Relaxed surfaces of CsGeBr3 (R3m)

Miller indices refer to the conventional cell with roughly a = 7.8 Å, c = 9.7 Å. A slab's termination, or an adsorbate's site, needn't be the most stable one. Unless it was free, the lattice is the bulk crystal's, which may come from another functional.

A (11-20) slab (18 Br, 6 Cs and 6 Ge atoms), relaxed in r2SCAN+rVV10 with the first 10 atoms held:
30
Lattice="5.5441 0 0 0.1854 7.9036 0 0 0 39.5707" pbc="T T F"
Br 2.931 6.021 15.965
Br 0.114 0.026 17.842
Cs 5.63 3.943 17.842
Ge 2.845 7.748 17.842
Br 2.931 6.021 19.719
Br 2.839 2.069 19.852
Ge 2.752 3.796 21.729
Br 0.206 3.977 21.729
Cs 5.723 7.894 21.729
Br 2.839 2.069 23.606
Br 2.803 5.418 8.35
Ge 2.811 7.446 9.775
Br 0.268 7.808 9.892
Cs 5.598 3.959 10.266
Br 2.824 2.075 11.992
Br 2.934 6.158 11.951
Cs 0.01 0.029 13.901
Ge 2.789 3.767 13.889
Br 0.16 3.996 13.947
Br 2.858 2.066 15.775
Br 2.951 6.018 23.795
Br 0.067 0.044 25.624
Cs 0.102 3.98 25.67
Ge 2.882 7.719 25.682
Br 2.842 2.206 27.62
Br 2.917 6.026 27.579
Cs 5.505 0.007 29.305
Br 0.175 3.856 29.679
Ge 2.718 3.495 29.796
Br 2.71 1.466 31.221
